Relaxed surfaces of DyNi2P2 (I4/mmm)

Miller indices refer to the conventional cell with roughly a = 3.9 Å, c = 9.3 Å. A slab's termination, or an adsorbate's site, needn't be the most stable one. Unless it was free, the lattice is the bulk crystal's, which may come from another functional.

A (103) slab (3 Dy, 6 Ni and 6 P atoms), relaxed in RPBE:
15
Lattice="3.9119 0 0 -1.9559 7.534 0 0 0 21.474" pbc="T T F"
P 0.001 6.598 7.94
Ni 1.957 1.361 8.001
P 0.001 2.308 8.348
Dy 1.956 4.508 8.33
Ni 1.957 7.461 8.808
Ni 0 6.008 10.177
P 0 3.683 10.417
Dy 1.956 1.441 10.737
P 1.956 6.732 11.057
Ni 1.956 4.407 11.297
Ni -0.001 2.954 12.666
P -0.001 0.573 13.126
Dy 0 5.907 13.144
Ni 1.955 1.521 13.473
P 1.955 3.818 13.534

A (103) slab with H added as an adsorbate (6 Dy, 1 H, 12 Ni and 12 P atoms), relaxed in RPBE with the first 16 atoms held:
31
Lattice="1.9559 7.534 0 -7.8238 0 0 0 0 21.474" pbc="T T F"
P -3.911 6.598 6.69
P 0.001 6.598 6.69
Ni -5.867 1.361 6.751
Ni -1.955 1.361 6.751
P -3.911 2.308 7.098
P 0.001 2.308 7.098
Dy -5.868 4.508 7.08
Dy -1.956 4.508 7.08
Ni -5.867 7.461 7.558
Ni -1.955 7.461 7.558
Ni -3.912 6.008 8.927
Ni 0 6.008 8.927
P -3.911 3.683 9.167
P 0 3.683 9.167
Dy -5.868 1.441 9.487
Dy -1.956 1.441 9.487
P -1.956 6.728 9.801
P -5.867 6.751 9.787
Ni -5.859 4.403 10.057
Ni -1.963 4.412 10.073
Ni -3.913 3.025 11.413
Ni -0.006 3.059 11.473
P -3.912 0.67 11.784
Dy -3.979 6.039 11.907
Dy 0.065 6.043 11.896
Ni -5.853 1.625 12.266
Ni -1.976 1.64 12.269
P -5.871 3.901 12.298
P -1.958 3.932 12.314
P -0.006 0.709 12.749
H -0.002 0.986 14.17

A (103) slab with H added as an adsorbate (6 Dy, 1 H, 12 Ni and 12 P atoms), relaxed in RPBE with the first 16 atoms held:
31
Lattice="1.9559 7.534 0 -7.8238 0 0 0 0 21.474" pbc="T T F"
P -3.911 6.598 6.69
P 0.001 6.598 6.69
Ni -5.867 1.361 6.751
Ni -1.955 1.361 6.751
P -3.911 2.308 7.098
P 0.001 2.308 7.098
Dy -5.868 4.508 7.08
Dy -1.956 4.508 7.08
Ni -5.867 7.461 7.558
Ni -1.955 7.461 7.558
Ni -3.912 6.008 8.927
Ni 0 6.008 8.927
P -3.911 3.683 9.167
P 0 3.683 9.167
Dy -5.868 1.441 9.487
Dy -1.956 1.441 9.487
P -5.867 6.732 9.789
P -1.957 6.746 9.805
Ni -5.867 4.398 10.046
Ni -1.956 4.439 10.077
Ni -3.923 2.927 11.423
Ni 0.011 2.922 11.421
P -3.925 0.531 11.879
P 0.011 0.551 11.886
Dy -3.952 5.92 11.858
Dy 0.044 5.911 11.855
Ni -1.962 1.434 12.241
Ni -5.864 1.504 12.22
P -1.956 3.676 12.209
P -5.868 3.809 12.305
H -1.95 4.74 13.265

A (103) slab (6 Dy, 12 Ni and 12 P atoms), relaxed in RPBE with the first 16 atoms held:
30
Lattice="1.9559 7.534 0 -7.8238 0 0 0 0 21.474" pbc="T T F"
P -3.911 6.598 6.69
P 0.001 6.598 6.69
Ni -5.867 1.361 6.751
Ni -1.955 1.361 6.751
P -3.911 2.308 7.098
P 0.001 2.308 7.098
Dy -5.868 4.508 7.08
Dy -1.956 4.508 7.08
Ni -5.867 7.461 7.558
Ni -1.955 7.461 7.558
Ni -3.912 6.008 8.927
Ni 0 6.008 8.927
P -3.911 3.683 9.167
P 0 3.683 9.167
Dy -5.868 1.441 9.487
Dy -1.956 1.441 9.487
P -5.867 6.73 9.809
P -1.956 6.73 9.808
Ni -5.867 4.402 10.053
Ni -1.957 4.402 10.052
Ni -3.911 2.952 11.413
Ni 0 2.95 11.413
P -3.912 0.567 11.876
P 0.001 0.569 11.881
Dy -3.913 5.903 11.895
Dy 0.002 5.904 11.894
Ni -5.866 1.515 12.221
Ni -1.957 1.514 12.222
P -5.869 3.807 12.287
P -1.954 3.808 12.287

A (103) slab with N added as an adsorbate (6 Dy, 1 N, 12 Ni and 12 P atoms), relaxed in RPBE with the first 16 atoms held:
31
Lattice="1.9559 7.534 0 -7.8238 0 0 0 0 21.474" pbc="T T F"
P -3.911 6.598 6.69
P 0.001 6.598 6.69
Ni -5.867 1.361 6.751
Ni -1.955 1.361 6.751
P -3.911 2.308 7.098
P 0.001 2.308 7.098
Dy -5.868 4.508 7.08
Dy -1.956 4.508 7.08
Ni -5.867 7.461 7.558
Ni -1.955 7.461 7.558
Ni -3.912 6.008 8.927
Ni 0 6.008 8.927
P -3.911 3.683 9.167
P 0 3.683 9.167
Dy -5.868 1.441 9.487
Dy -1.956 1.441 9.487
P -5.868 6.73 9.821
P -1.958 6.724 9.828
Ni -5.866 4.391 10.048
Ni -1.956 4.433 10.072
Ni -3.919 2.955 11.384
Ni 0.003 2.975 11.384
P -0.014 0.668 11.765
P -3.902 0.581 11.868
Dy -4 5.92 12.042
Dy 0.092 5.928 12.052
Ni -1.964 1.572 12.229
P -5.864 3.715 12.241
Ni -5.865 1.509 12.261
P -1.961 3.869 12.308
N -5.87 5.079 13.152
